Relaxed structures from a DFT study of these cases:
- an O vacancy with added N near the interface of amorphous SiO2 on amorphous InGaZnO4
- an O vacancy near the interface of amorphous SiO2 on amorphous InGaZnO4

They can include metastable forms and reference structures, such as a clean host or a free molecule. Learned potentials proposed many of the starting structures, and made any amorphous part.

A periodic cell (Ga20In20NO149Si35Zn20, charge +3, net moment 2 μB), relaxed in r2SCAN:
245
Lattice="11 0 0 0 11 0 0 0 26.3236" pbc="T T T"
Si 9.314 10.118 0.145
O 7.638 10.059 0.271
O 6.637 1.885 0.374
Zn 0.486 5.756 0.478
O 4.522 10.323 0.476
Zn 8.662 2.184 0.633
O 4.531 3.704 0.626
O 1.584 7.426 0.58
Ga 6.193 0.162 0.745
O 9.808 0.584 0.694
O 1.839 2.462 0.73
O 1.766 10.354 0.812
In 5.372 5.805 0.894
O 9.604 5.964 1.055
O 6.741 7.423 1.119
O 10.017 9.022 1.128
In 0.72 0.929 1.694
Zn 2.839 3.769 1.917
Ga 0.877 8.722 1.889
In 8.708 7.511 1.981
O 9.042 3.281 2.162
O 1.056 4.824 2.199
O 6.125 0.069 2.591
Zn 4.499 9.595 2.56
O 4.33 5.602 2.658
O 2.545 8.641 2.85
Ga 10.633 3.797 2.875
O 6.108 3.136 3.099
O 10.841 7.602 3.174
O 3.529 0.085 3.325
O 0.357 2.155 3.341
O 0.508 10.361 3.263
In 4.875 1.59 3.627
Zn 7.915 2.78 3.608
O 3.234 2.933 3.589
Zn 3.553 7.138 3.58
O 8.214 8.734 3.603
Zn 7.668 10.533 3.583
Ga 5.61 4.78 3.733
O 7.134 5.871 3.847
Zn 0.801 6.055 3.84
O 5.033 8.39 4.067
Ga 2.194 10.13 4.094
O 8.542 1.041 4.383
O 10.305 4.765 4.5
Zn 6.746 7.655 4.62
In 10.695 0.802 4.825
O 2.391 6.308 4.919
In 9.95 8.471 4.9
Ga 2.651 2.294 5.2
O 4.896 4.788 5.413
O 1.764 0.682 5.46
O 7.498 3.44 5.53
In 8.394 5.329 5.483
O 6.541 10.312 5.49
O 2.572 9.146 5.646
O 4.426 1.849 5.769
Zn 4.645 9.017 5.912
O 8.382 7.4 5.957
O 10.199 10.154 6.03
O 1.92 3.697 6.197
Zn 10.98 3.985 6.244
Ga 3.211 5.08 6.172
O 0.136 7.161 6.162
In 8.191 1.593 6.438
O 10.244 2.206 6.423
Ga 1.904 7.615 6.475
N 7.286 10.264 6.495
Ga 5.739 3.659 6.665
O 5.931 7.796 6.793
In 2.208 10.593 7.329
O 6.371 2.05 7.426
O 9.472 5.016 7.364
O 3.124 6.515 7.376
O 4.357 10.235 7.412
Ga 7.525 8.401 7.547
Ga 4.808 1.048 7.59
O 6.655 5.103 7.604
O 4.112 4.11 7.726
Ga 10.235 6.806 7.746
Zn 5.164 6.436 8.024
Zn 10.005 10.137 8.049
O 3.069 1.438 8.226
O 1.646 8.649 8.15
Zn 10.732 1.81 8.327
O 9.271 8.28 8.318
O 8.789 0.884 8.352
O 0.617 0.144 8.498
Ga 2.714 3.222 8.535
Ga 7.967 4.464 8.674
O 0.836 3.365 8.82
O 0.487 6.207 8.932
O 7.028 9.111 9.255
O 5.502 0.637 9.438
Ga 7.29 1.155 9.492
In 2.381 7.117 9.458
O 4.547 7.559 9.502
In 4.961 9.569 9.496
O 7.237 3.077 9.743
Ga 10.907 4.665 9.786
O 9.064 5.061 9.999
Zn 1.125 9.695 10.026
O 3.514 3.101 10.305
O 3.075 10.137 10.29
Zn 5.422 3.712 10.543
O 10.284 10.183 10.46
In 3.137 1.097 10.748
O 6.231 5.626 10.677
O 3.304 5.74 10.678
In 8.474 9.214 10.782
O 8.04 0.604 11.113
O 10.006 2.59 11.237
O 1.503 8.135 11.242
Ga 4.778 6.637 11.336
O 0.673 4.947 11.399
Ga 7.963 5.769 11.402
Ga 10.481 0.778 11.485
Zn 2.561 4.258 11.584
O 1.276 1.251 11.744
O 8.993 7.244 11.672
In 8.029 2.676 11.889
O 5.866 2.425 12.027
O 4.753 8.361 12.122
In 0.289 6.832 12.405
Zn 10.948 3.741 12.732
O 7.706 4.566 12.745
O 7.555 9.269 12.659
O 3.685 1.128 12.795
In 2.775 8.768 12.953
O 4.56 5.55 13.101
O 9.985 10.913 13.097
Zn 7.947 0.117 13.23
Si 5.204 1.505 13.269
O 5.967 0.072 13.436
O 2.374 4.089 13.474
O 2.21 6.781 13.509
Ga 5.803 9.135 13.53
O 10.306 5.43 13.628
Zn 8.588 7.889 13.644
O 10.5 8.345 13.639
O 1.416 10.195 13.816
In 1.851 1.47 13.865
O 8.304 1.941 13.913
In 6.039 4.262 14.049
Si 3.11 5.479 13.956
Si 10.829 9.875 14.044
O 10.924 2.443 14.107
O 5.265 2.471 14.533
O 6.75 7.826 14.549
O 4.141 9.207 14.562
Si 9.505 2.417 14.926
Si 9.819 5.36 15.174
O 9.123 3.922 15.408
O 8.74 6.587 15.408
O 3.473 5.569 15.518
O 10.225 10.032 15.536
O 6.406 5.351 15.651
Si 7.106 6.759 15.744
O 2.356 1.828 15.755
O 0.092 5.538 16.129
O 9.676 1.486 16.218
Si 4.127 9.642 16.16
O 5.408 10.607 16.301
O 2.776 10.389 16.609
O 7.893 10.667 16.681
Si 9.479 10.941 16.657
O 4.457 3.674 17.01
Si 2.546 0.951 17.074
Si 3.649 5.057 17.052
O 4.351 8.378 17.116
O 6.791 7.369 17.199
Si 6.5 0.149 17.357
O 6.345 1.759 17.485
Si 0.61 5.403 17.649
O 2.149 4.9 17.666
O 1.27 1.079 18.049
O 3.812 1.384 18.005
Si 4.978 2.501 17.975
O 4.539 6.032 18.003
Si 5.348 7.426 17.961
O 10.102 10.64 18.103
O 0.509 6.888 18.296
O 10.638 4.4 18.47
O 6.328 10.509 18.84
Si 0.024 0.666 18.959
O 10.084 1.942 19.291
O 5.276 3.13 19.443
O 5.721 8.014 19.431
O 2.507 7.949 19.684
Si 10.351 3.455 19.752
Si 1.012 7.314 19.759
Si 5.75 9.55 19.995
O 0.52 10.992 20.33
O 3.088 4.236 20.443
O 4.203 9.852 20.38
O 0.041 8.404 20.462
O 9.074 3.986 20.627
O 0.653 3.427 20.715
Si 4.643 3.909 20.688
O 1.07 5.995 20.689
Si 3.228 8.694 20.934
O 5.36 5.343 20.987
Si 1.681 4.579 21.134
Si 0.568 9.707 21.285
O 6.556 9.717 21.39
O 3.987 7.569 21.837
O 2.072 9.403 21.815
O 4.789 3.011 22.031
Si 8.727 3.953 22.198
Si 5.001 6.368 22.182
O 7.386 3.12 22.536
O 10.688 9.98 22.598
O 1.86 4.663 22.741
O 6.399 7.024 22.654
O 8.549 5.459 22.832
O 5.938 0.871 22.87
O 8.848 8.133 22.916
Si 6.619 10.412 22.86
Si 5.966 2.468 22.981
O 10.017 3.365 22.987
O 8.197 10.682 23.145
Si 7.89 6.879 23.217
O 4.337 5.492 23.418
Si 9.363 9.607 23.386
Si 2.866 5.01 23.931
O 5.973 9.547 24.072
O 5.623 2.89 24.522
Si 10.469 3.363 24.531
O 0.631 2.253 24.755
O 2.325 6.302 24.786
O 2.856 3.659 24.865
O 7.721 6.857 24.857
O 9.708 9.678 24.979
O 10.827 4.843 25.159
O 2.815 9.08 25.179
O 2.901 0.887 25.27
O 9.059 3.089 25.343
Si 2.108 2.332 25.437
In 6.318 8.335 25.613
In 8.681 5.19 25.733
Si 2.761 7.541 25.737
Si 2.999 10.45 26.048
Si 5.815 3.2 26.083
O 4.34 7.283 26.161
O 6.782 4.518 26.309

A periodic cell (Ga20In20NO149Si35Zn20, charge +2, net moment 1 μB), relaxed in r2SCAN:
245
Lattice="11 0 0 0 11 0 0 0 26.3236" pbc="T T T"
Si 9.32 10.093 0.166
O 7.622 9.95 0.277
O 4.667 10.239 0.318
O 6.696 1.854 0.418
Zn 0.472 5.748 0.531
O 1.578 7.427 0.525
O 9.754 0.539 0.635
Zn 8.826 2.153 0.626
O 4.638 3.718 0.575
O 2.132 2.483 0.722
Ga 6.272 0.129 0.779
O 1.947 10.353 0.786
In 5.425 5.761 0.894
O 9.569 5.976 0.962
O 6.648 7.443 1.167
O 10.023 8.993 1.162
Zn 2.975 3.883 1.937
In 8.654 7.514 1.869
Ga 0.911 8.705 1.862
In 1.709 0.966 2.11
O 9.047 3.273 2.185
O 1.078 4.729 2.184
Zn 4.581 9.395 2.596
O 6.081 10.892 2.619
O 4.309 5.423 2.656
O 2.689 8.476 2.813
Ga 10.694 3.631 2.855
O 6.063 2.964 3.106
O 10.963 7.465 3.079
O 0.679 10.209 3.2
O 3.451 10.968 3.169
O 0.406 2.008 3.331
O 3.093 2.598 3.453
Zn 7.89 2.557 3.505
O 8.186 8.572 3.61
In 4.884 1.399 3.668
Zn 3.65 7.002 3.664
Ga 5.585 4.604 3.769
Zn 7.568 10.358 3.761
O 7.057 5.695 3.893
Zn 0.833 5.913 3.866
Ga 2.273 9.871 4.122
O 5.114 8.243 4.198
O 8.552 0.907 4.303
O 10.399 4.544 4.505
In 10.667 0.598 4.692
Zn 6.845 7.481 4.792
In 9.973 8.232 4.75
O 2.453 6.143 4.93
Ga 2.618 2.154 5.204
O 1.773 0.504 5.377
O 4.812 4.519 5.436
In 8.45 5.021 5.354
O 7.379 3.214 5.564
O 6.581 10.231 5.614
O 4.376 1.644 5.723
O 2.707 8.99 5.672
O 8.59 7.034 5.854
O 10.343 9.894 5.866
O 0.18 7.027 6.058
Zn 4.832 8.958 6.068
O 1.958 3.549 6.266
Zn 10.964 3.72 6.325
Ga 3.228 4.986 6.282
O 10.284 1.894 6.362
Ga 1.909 7.48 6.431
In 8.188 1.456 6.458
N 7.459 10.39 6.63
Ga 5.757 3.574 6.754
O 6.157 7.766 6.977
O 9.492 4.78 7.262
In 2.115 10.5 7.265
O 3.029 6.404 7.436
Ga 9.999 6.619 7.47
Ga 4.598 0.948 7.573
O 6.198 1.864 7.58
O 4.293 10.121 7.57
O 6.691 4.928 7.672
Ga 7.5 8.775 7.759
Zn 10.535 9.457 7.761
O 4.09 3.922 7.87
O 2.835 1.338 8.011
O 1.472 8.617 8.033
O 9.204 8.166 8.239
Zn 10.508 1.67 8.425
Ga 2.468 3.066 8.431
O 8.583 2.207 8.479
Zn 5.684 6.572 8.456
O 0.43 10.992 8.512
Ga 8.027 4.038 8.632
O 0.629 3.304 8.746
O 0.358 6.209 8.753
In 2.279 7.028 9.383
Ga 6.765 1.517 9.461
O 4.337 7.691 9.503
O 6.936 9.29 9.457
O 5.021 0.752 9.645
Ga 10.82 4.723 9.666
In 4.823 9.646 9.785
O 6.662 3.341 9.919
Zn 4.867 4.136 9.857
O 8.982 4.962 9.917
O 3.168 3.057 10.222
Zn 0.991 9.824 10.18
O 6.289 6.169 10.421
O 3.498 5.588 10.545
O 7.667 0.74 10.845
O 2.892 10.192 10.762
In 8.377 9.68 10.929
O 10.305 10.456 10.858
In 3.211 1.192 11.057
O 1.404 8.074 11.062
Ga 7.945 5.89 11.216
O 0.566 5.037 11.321
Ga 4.768 6.768 11.336
O 9.782 2.595 11.414
Zn 2.385 4.301 11.515
O 8.965 7.365 11.634
Ga 10.589 0.993 11.886
In 7.752 2.669 11.864
O 1.306 1.668 11.974
O 4.803 8.562 12.025
O 5.695 2.506 12.309
In 0.167 6.968 12.349
Zn 10.577 3.915 12.622
O 7.604 4.681 12.563
In 2.743 8.976 12.782
O 7.603 9.528 12.844
O 3.618 1.136 13.12
O 4.581 5.768 13.06
O 9.932 0.112 13.427
O 2.47 4.213 13.442
O 2.211 6.912 13.369
Ga 5.785 9.24 13.548
Si 5.137 1.575 13.553
O 10.235 5.571 13.637
Zn 8.528 7.927 13.556
O 5.955 0.172 13.684
O 10.419 8.447 13.669
O 1.376 10.213 13.729
Zn 7.928 0.224 13.843
In 5.982 4.286 13.912
Si 3.131 5.663 13.894
In 1.912 2.099 14.023
O 8.224 2.145 14.011
O 10.858 2.73 14.124
Si 10.848 9.936 14.145
O 6.656 7.777 14.376
O 4.101 9.239 14.517
O 5.155 2.597 14.774
Si 9.475 2.598 14.981
Si 9.772 5.513 15.195
O 8.668 6.71 15.411
O 9.098 4.082 15.519
O 3.444 5.669 15.474
O 6.379 5.348 15.553
Si 7.013 6.786 15.632
O 10.38 10.063 15.704
O 2.111 2.085 15.994
O 0.056 5.733 16.129
Si 4.058 9.723 16.094
O 9.734 1.585 16.206
O 5.401 10.598 16.288
O 2.751 10.576 16.469
O 7.907 10.804 16.45
Si 9.517 0.044 16.658
Si 3.607 5.138 17.012
O 6.64 7.486 17.031
Si 2.475 1.046 17.147
O 4.409 3.759 17.055
O 4.189 8.487 17.111
Si 6.524 0.201 17.263
O 6.322 1.799 17.401
O 2.105 4.981 17.617
Si 0.589 5.541 17.636
Si 4.976 2.553 17.943
Si 5.252 7.536 17.877
O 3.798 1.443 18.013
O 4.476 6.131 17.956
O 1.269 0.952 18.215
O 9.928 10.786 18.184
O 0.567 7.018 18.303
O 10.601 4.561 18.473
O 6.481 10.546 18.747
Si 10.925 0.733 19.056
O 10.071 2.089 19.281
O 5.728 8.092 19.329
O 5.372 3.128 19.413
O 2.602 8.099 19.64
Si 10.353 3.598 19.749
Si 1.141 7.4 19.751
Si 5.86 9.614 19.913
O 4.332 9.978 20.334
O 3.141 4.088 20.401
O 0.286 0.062 20.471
O 0.157 8.43 20.516
O 1.301 6.049 20.617
O 0.676 3.519 20.665
Si 4.716 3.893 20.657
O 9.132 4.142 20.696
O 5.307 5.391 20.885
Si 3.332 8.838 20.89
Si 1.781 4.59 21.084
O 6.694 9.737 21.289
Si 0.61 9.755 21.346
O 2.179 9.595 21.737
O 4.069 7.683 21.784
O 4.939 3.04 22.017
Si 5.032 6.422 22.098
Si 8.829 3.962 22.271
O 7.523 3.06 22.528
O 6.489 6.981 22.498
O 1.943 4.67 22.688
O 10.823 9.86 22.737
O 6.049 0.844 22.823
Si 6.728 10.378 22.793
O 8.916 8.059 22.91
Si 6.09 2.439 22.968
O 10.15 3.375 22.997
O 8.572 5.404 23.055
O 8.309 10.626 23.099
O 4.388 5.554 23.346
Si 7.886 6.88 23.253
Si 9.431 9.523 23.428
Si 2.944 5.012 23.887
O 6.062 9.452 23.934
O 5.762 2.85 24.512
Si 10.58 3.358 24.559
O 2.37 6.28 24.744
O 0.754 2.269 24.799
O 2.985 3.641 24.783
O 7.617 6.903 24.871
O 9.682 9.535 25.021
O 2.869 9.038 25.107
O 3.02 0.863 25.202
O 10.92 4.845 25.165
O 9.148 3.085 25.324
Si 2.256 2.322 25.421
In 8.725 5.195 25.6
In 6.227 8.399 25.639
Si 2.775 7.514 25.709
Si 3.111 10.411 25.962
Si 5.934 3.173 26.078
O 4.335 7.237 26.178
O 6.888 4.498 26.305

A periodic cell (Ga20In20NO149Si35Zn20, charge +1), relaxed in r2SCAN:
245
Lattice="11 0 0 0 11 0 0 0 26.3236" pbc="T T T"
O 4.771 10.282 0.017
O 7.614 9.907 0.198
Si 9.303 9.997 0.152
O 6.764 1.857 0.365
O 9.77 0.457 0.516
Zn 8.884 2.08 0.501
Zn 0.4 5.627 0.525
O 1.479 7.344 0.489
O 4.671 3.68 0.552
Ga 6.284 0.127 0.729
O 2.163 2.553 0.687
In 5.385 5.747 0.845
O 2.105 10.462 0.847
O 9.506 6.008 0.865
O 6.598 7.41 1.145
O 9.952 8.935 1.245
Zn 3.026 3.872 1.936
Ga 0.668 8.353 1.928
In 8.534 7.408 1.973
In 2.016 1.04 2.138
O 9.094 3.191 2.09
O 1.06 4.662 2.193
O 6.13 10.974 2.522
O 4.285 5.353 2.63
Ga 10.725 3.486 2.825
O 2.262 8.254 2.922
O 10.631 7.181 3.065
O 0.448 1.839 3.228
Zn 7.833 2.383 3.246
O 6.008 2.876 3.203
Zn 5.083 9.508 3.209
O 3.423 10.787 3.305
O 3.136 2.485 3.459
Zn 3.53 6.929 3.573
O 8.058 8.553 3.709
Ga 5.587 4.562 3.764
O 7.091 5.633 3.837
O 0.314 9.829 3.772
In 4.972 1.227 3.946
Zn 0.744 5.816 3.899
Ga 2.156 9.704 4.106
O 8.551 0.949 4.281
O 5.034 7.946 4.265
Zn 7.498 10.296 4.403
O 10.411 4.37 4.505
In 10.621 0.613 4.72
In 9.927 8.302 4.715
O 2.356 6.103 4.942
Zn 6.83 7.353 4.912
O 5.699 10.576 5.071
Ga 2.577 2.168 5.228
In 8.468 4.895 5.282
O 4.822 4.629 5.44
O 1.709 0.549 5.462
O 7.3 3.197 5.679
O 2.731 9.016 5.716
O 8.65 6.904 5.843
O 4.313 1.903 5.918
O 0.165 7.253 6.075
Zn 4.837 9.094 6.063
O 9.753 9.947 6.149
O 1.93 3.565 6.291
Ga 3.217 4.994 6.28
O 10.251 1.857 6.391
Zn 10.951 3.661 6.399
Ga 1.938 7.489 6.416
N 8.281 10.224 6.432
In 8.132 1.417 6.482
Ga 5.693 3.544 6.739
O 6.237 7.906 6.931
O 9.475 4.731 7.249
In 2.126 10.518 7.303
O 3.065 6.43 7.419
Ga 9.964 6.583 7.395
Ga 4.568 0.976 7.643
O 6.222 1.768 7.644
O 6.61 4.929 7.72
Ga 7.636 8.892 7.669
O 4.265 10.153 7.665
O 4.059 3.928 7.884
Zn 10.571 9.319 7.951
O 1.5 8.626 8.073
O 2.814 1.314 8.193
O 9.197 8.05 8.317
Zn 10.467 1.626 8.44
Zn 5.741 6.651 8.397
O 8.574 2.212 8.512
Ga 2.445 3.074 8.452
O 0.407 10.957 8.507
Ga 8.004 4.044 8.609
O 0.398 6.158 8.65
O 0.602 3.272 8.754
O 6.984 9.478 9.33
In 2.301 7.024 9.361
Ga 6.794 1.503 9.502
O 4.38 7.714 9.476
Ga 10.817 4.731 9.632
O 5.034 0.774 9.76
Zn 4.876 4.164 9.805
In 4.847 9.669 9.786
O 6.661 3.349 9.932
O 8.982 4.965 9.899
O 3.169 3.104 10.24
Zn 1.028 9.847 10.208
O 6.34 6.254 10.403
O 3.527 5.625 10.536
O 2.898 10.2 10.802
O 7.706 0.779 10.921
In 8.39 9.7 10.872
O 10.324 10.467 10.856
In 3.221 1.216 11.03
O 1.417 8.07 11.041
Ga 7.978 5.932 11.187
O 0.579 5.072 11.285
Ga 4.804 6.796 11.308
O 9.812 2.63 11.406
Zn 2.404 4.351 11.509
O 9.004 7.401 11.612
In 7.781 2.757 11.84
Ga 10.597 1.018 11.868
O 1.317 1.674 11.97
O 4.827 8.583 12.008
O 5.735 2.575 12.35
In 0.175 6.992 12.331
Zn 10.632 3.936 12.607
O 7.621 4.75 12.558
In 2.758 8.998 12.762
O 7.599 9.536 12.781
O 4.59 5.797 13.05
O 3.64 1.179 13.102
O 9.948 0.134 13.413
O 2.471 4.246 13.437
O 2.219 6.943 13.368
Zn 8.538 7.962 13.527
Ga 5.799 9.271 13.527
Si 5.153 1.61 13.556
O 10.258 5.588 13.62
O 5.971 0.201 13.662
Zn 7.941 0.276 13.685
O 10.426 8.469 13.661
O 1.389 10.228 13.725
In 5.985 4.306 13.893
Si 3.142 5.694 13.884
In 1.931 2.113 14.011
O 8.245 2.18 13.982
O 10.88 2.752 14.119
Si 10.859 9.957 14.135
O 6.682 7.827 14.378
O 4.113 9.266 14.494
O 5.151 2.617 14.791
Si 9.489 2.617 14.961
Si 9.786 5.531 15.174
O 8.683 6.727 15.394
O 9.114 4.102 15.505
O 6.386 5.38 15.527
O 3.454 5.694 15.466
Si 7.031 6.812 15.616
O 10.396 10.086 15.692
O 2.093 2.083 15.991
O 0.07 5.755 16.109
Si 4.071 9.742 16.072
O 9.732 1.604 16.19
O 5.409 10.623 16.263
O 2.758 10.581 16.462
O 7.919 10.805 16.456
Si 9.521 0.062 16.641
Si 3.615 5.16 17.002
O 6.661 7.493 17.027
Si 2.48 1.05 17.141
O 4.416 3.782 17.052
O 4.212 8.502 17.08
Si 6.535 0.218 17.239
O 6.338 1.819 17.366
O 2.111 4.996 17.602
Si 0.598 5.564 17.617
Si 4.992 2.563 17.916
O 4.479 6.157 17.946
Si 5.266 7.556 17.862
O 3.815 1.452 17.985
O 1.295 0.951 18.237
O 9.944 10.803 18.165
O 0.587 7.046 18.275
O 10.597 4.591 18.449
O 6.476 10.572 18.724
Si 10.932 0.74 19.053
O 10.084 2.106 19.259
O 5.734 8.12 19.313
O 5.399 3.112 19.391
O 2.618 8.176 19.596
Si 10.339 3.622 19.721
Si 1.186 7.422 19.715
Si 5.889 9.638 19.904
O 3.124 3.962 20.361
O 4.372 10.009 20.36
O 0.253 0.053 20.472
O 1.417 6.054 20.532
O 0.186 8.41 20.516
O 0.65 3.56 20.647
Si 4.705 3.848 20.633
O 9.108 4.161 20.659
O 5.215 5.376 20.832
Si 3.343 8.877 20.875
Si 1.808 4.58 21.037
O 6.773 9.77 21.243
Si 0.606 9.747 21.347
O 4.051 7.691 21.746
O 2.184 9.629 21.717
O 4.962 3.008 21.992
Si 5.012 6.425 22.043
Si 8.82 3.963 22.239
O 6.502 6.953 22.339
O 7.539 3.023 22.483
O 1.973 4.692 22.634
O 10.822 9.818 22.741
O 6.083 0.812 22.832
Si 6.758 10.34 22.781
Si 6.111 2.409 22.95
O 10.162 3.396 22.939
O 8.915 8.013 22.875
O 8.53 5.386 23.046
Si 7.83 6.878 23.208
O 8.327 10.572 23.169
O 4.403 5.582 23.323
Si 9.444 9.447 23.453
O 6.064 9.333 23.817
Si 2.944 5.061 23.853
O 5.782 2.852 24.479
Si 10.584 3.383 24.506
O 2.345 6.343 24.657
O 0.765 2.311 24.767
O 2.989 3.699 24.757
O 7.495 6.899 24.804
O 9.718 9.363 25.042
O 3.01 0.91 25.142
O 10.917 4.869 25.1
O 2.776 9.065 25.137
O 9.149 3.105 25.253
Si 2.271 2.365 25.388
In 8.684 5.224 25.516
In 6.138 8.441 25.639
Si 2.7 7.53 25.702
Si 3.154 10.46 25.928
Si 5.973 3.16 26.05
O 4.252 7.234 26.189
O 6.888 4.506 26.273

A periodic cell (Ga20In20NO149Si35Zn20, net moment 1 μB), relaxed in r2SCAN:
245
Lattice="11 0 0 0 11 0 0 0 26.3236" pbc="T T T"
O 6.877 4.514 0.024
Si 9.312 10.079 0.14
O 7.621 9.964 0.224
O 4.734 10.299 0.198
O 9.773 0.549 0.473
O 6.714 1.866 0.451
O 1.533 7.483 0.534
Zn 8.841 2.145 0.602
O 4.627 3.724 0.565
Zn 0.433 5.802 0.589
O 2.09 2.542 0.71
O 2.01 10.434 0.789
Ga 6.305 0.132 0.854
In 5.413 5.781 0.924
O 9.533 6.065 1.006
O 6.639 7.461 1.182
O 9.99 9.035 1.204
Zn 2.973 3.902 1.933
Ga 0.857 8.725 1.936
In 8.616 7.582 1.99
In 1.803 1.014 2.148
O 9.054 3.261 2.156
O 1.052 4.778 2.215
O 4.289 5.398 2.659
O 6.162 10.831 2.651
Zn 4.726 9.406 2.803
Ga 10.681 3.648 2.868
O 2.58 8.455 2.872
O 10.837 7.511 3.137
O 6.031 2.939 3.15
O 0.682 10.286 3.176
O 3.49 10.921 3.16
O 0.446 2.058 3.36
O 3.115 2.531 3.355
Zn 7.862 2.483 3.429
Zn 3.57 6.97 3.639
O 8.078 8.594 3.744
In 4.959 1.288 3.806
Ga 5.57 4.587 3.802
O 7.079 5.651 3.881
Zn 0.731 5.965 3.928
Ga 2.258 9.899 4.128
O 5.082 8.112 4.209
O 8.537 0.923 4.292
Zn 7.343 10.325 4.42
O 10.341 4.55 4.509
In 10.644 0.621 4.669
O 2.377 6.184 4.938
Zn 6.801 7.378 4.877
In 9.865 8.268 4.851
Ga 2.564 2.276 5.113
O 1.859 0.575 5.349
In 8.398 4.945 5.398
O 5.521 10.849 5.367
O 4.85 4.797 5.481
O 4.387 2.179 5.721
O 7.279 3.174 5.655
O 2.674 9.039 5.701
O 8.574 6.956 5.935
O 10.598 9.883 5.861
Zn 4.794 9.009 6.014
O 0.146 7.048 6.09
O 1.913 3.63 6.19
O 10.273 1.896 6.337
Zn 10.945 3.719 6.328
Ga 3.194 5.046 6.283
Ga 1.864 7.539 6.445
N 7.909 10.257 6.448
In 8.145 1.405 6.504
Ga 5.625 3.539 6.725
O 6.162 7.819 6.92
Ga 4.734 0.746 6.962
O 9.486 4.753 7.288
In 2.101 10.545 7.282
O 2.994 6.465 7.43
Ga 9.973 6.601 7.494
O 4.267 10.059 7.648
O 6.14 1.708 7.677
O 6.628 4.879 7.708
Ga 7.547 8.843 7.657
Zn 10.507 9.503 7.778
O 3.046 1.301 7.873
O 4.035 3.993 7.877
O 1.457 8.651 8.113
O 9.219 8.169 8.272
Zn 10.488 1.692 8.387
Ga 2.54 2.947 8.418
Zn 5.718 6.589 8.407
O 0.436 0.04 8.522
O 8.601 2.218 8.456
Ga 7.982 3.977 8.621
O 0.695 3.259 8.724
O 0.341 6.174 8.771
In 2.279 6.974 9.379
O 6.909 9.312 9.351
Ga 6.574 1.422 9.527
O 4.355 7.634 9.515
Ga 10.828 4.652 9.637
In 4.769 9.617 9.736
Zn 4.845 4.122 9.81
O 6.612 3.275 9.929
O 8.979 4.857 9.928
O 5.02 0.615 10.114
Zn 0.998 9.718 10.122
O 3.179 2.968 10.224
O 6.324 6.162 10.416
O 3.508 5.535 10.555
O 7.733 0.744 10.797
In 8.365 9.671 10.785
O 2.819 10.109 10.818
O 10.325 10.358 10.849
In 3.227 1.109 11.127
O 1.399 7.974 11.07
Ga 7.969 5.845 11.194
O 0.572 4.959 11.307
Ga 4.786 6.724 11.317
O 9.83 2.526 11.413
Zn 2.391 4.226 11.489
O 9.012 7.293 11.614
Ga 10.621 0.91 11.845
In 7.786 2.671 11.785
O 1.325 1.601 12.022
O 4.782 8.486 12.053
In 0.153 6.893 12.335
O 5.76 2.503 12.398
Zn 10.613 3.841 12.619
O 7.639 4.65 12.558
O 7.569 9.484 12.696
In 2.726 8.906 12.756
O 4.598 5.715 13.065
O 3.651 1.127 13.198
O 9.957 0.051 13.407
O 2.486 4.158 13.432
O 2.21 6.851 13.385
Zn 8.522 7.933 13.47
Ga 5.781 9.215 13.513
Zn 7.955 0.203 13.617
Si 5.179 1.547 13.612
O 10.249 5.499 13.641
O 5.991 0.131 13.705
O 10.407 8.383 13.677
O 1.385 10.124 13.774
In 6.018 4.235 13.901
Si 3.146 5.609 13.884
In 1.929 2.073 14.049
O 8.256 2.098 13.965
Si 10.847 9.87 14.148
O 10.882 2.696 14.158
O 6.731 7.823 14.396
O 4.112 9.223 14.52
O 5.212 2.555 14.846
Si 9.475 2.544 14.965
Si 9.771 5.451 15.189
O 8.689 6.653 15.44
O 9.08 4.025 15.514
O 6.358 5.369 15.515
O 3.436 5.615 15.475
Si 7.044 6.78 15.625
O 10.357 10.012 15.701
O 2.118 2.071 16.029
O 0.062 5.651 16.125
Si 4.068 9.716 16.085
O 9.718 1.538 16.202
O 5.388 10.618 16.305
O 2.755 10.555 16.489
O 7.903 10.75 16.522
Si 9.506 -0.001 16.657
Si 3.614 5.117 17.014
O 6.66 7.46 17.038
O 4.424 3.745 17.092
O 4.212 8.482 17.107
Si 2.49 1.024 17.168
Si 6.523 0.188 17.282
O 6.344 1.79 17.439
O 2.116 4.963 17.639
Si 0.593 5.503 17.632
Si 5.267 7.523 17.87
O 3.815 1.419 18.033
Si 4.989 2.532 17.968
O 4.477 6.126 17.95
O 9.961 10.756 18.179
O 1.298 0.933 18.255
O 0.554 6.995 18.275
O 10.608 4.537 18.489
O 6.455 10.54 18.767
Si 10.934 0.709 19.059
O 10.081 2.067 19.286
O 5.727 8.078 19.332
O 5.367 3.094 19.448
O 2.58 8.107 19.608
Si 1.133 7.384 19.719
Si 10.347 3.576 19.764
Si 5.85 9.599 19.925
O 4.32 9.959 20.345
O 3.124 4.026 20.444
O 0.263 0.036 20.482
O 0.141 8.4 20.496
O 1.319 6.03 20.571
O 0.659 3.512 20.697
Si 4.704 3.855 20.69
O 9.113 4.116 20.692
O 5.273 5.364 20.889
Si 3.309 8.821 20.875
Si 1.771 4.583 21.1
Si 0.585 9.719 21.343
O 6.696 9.742 21.289
O 2.155 9.568 21.726
O 4.029 7.653 21.755
O 4.945 3.017 22.052
Si 5.007 6.411 22.092
Si 8.809 3.963 22.276
O 7.531 3.018 22.523
O 6.463 6.982 22.452
O 1.918 4.733 22.697
O 10.802 9.809 22.733
Si 6.724 10.351 22.809
O 6.051 0.822 22.862
O 8.887 8.027 22.891
Si 6.101 2.418 23.004
O 10.147 3.426 23.005
O 8.512 5.4 23.024
O 8.306 10.592 23.126
Si 7.834 6.87 23.254
O 4.372 5.567 23.352
Si 9.415 9.47 23.442
Si 2.918 5.064 23.907
O 6.053 9.38 23.894
O 5.795 2.857 24.538
Si 10.561 3.425 24.575
O 2.358 6.344 24.745
O 0.739 2.336 24.784
O 2.968 3.69 24.782
O 7.551 6.896 24.862
O 9.684 9.43 25.026
O 2.869 9.083 25.118
O 3.015 0.923 25.175
O 10.893 4.911 25.189
O 9.126 3.149 25.324
Si 2.238 2.366 25.422
In 8.698 5.25 25.672
Si 2.748 7.569 25.74
In 6.18 8.45 25.682
Si 3.148 10.472 25.956
Si 5.943 3.177 26.114
O 4.301 7.261 26.219
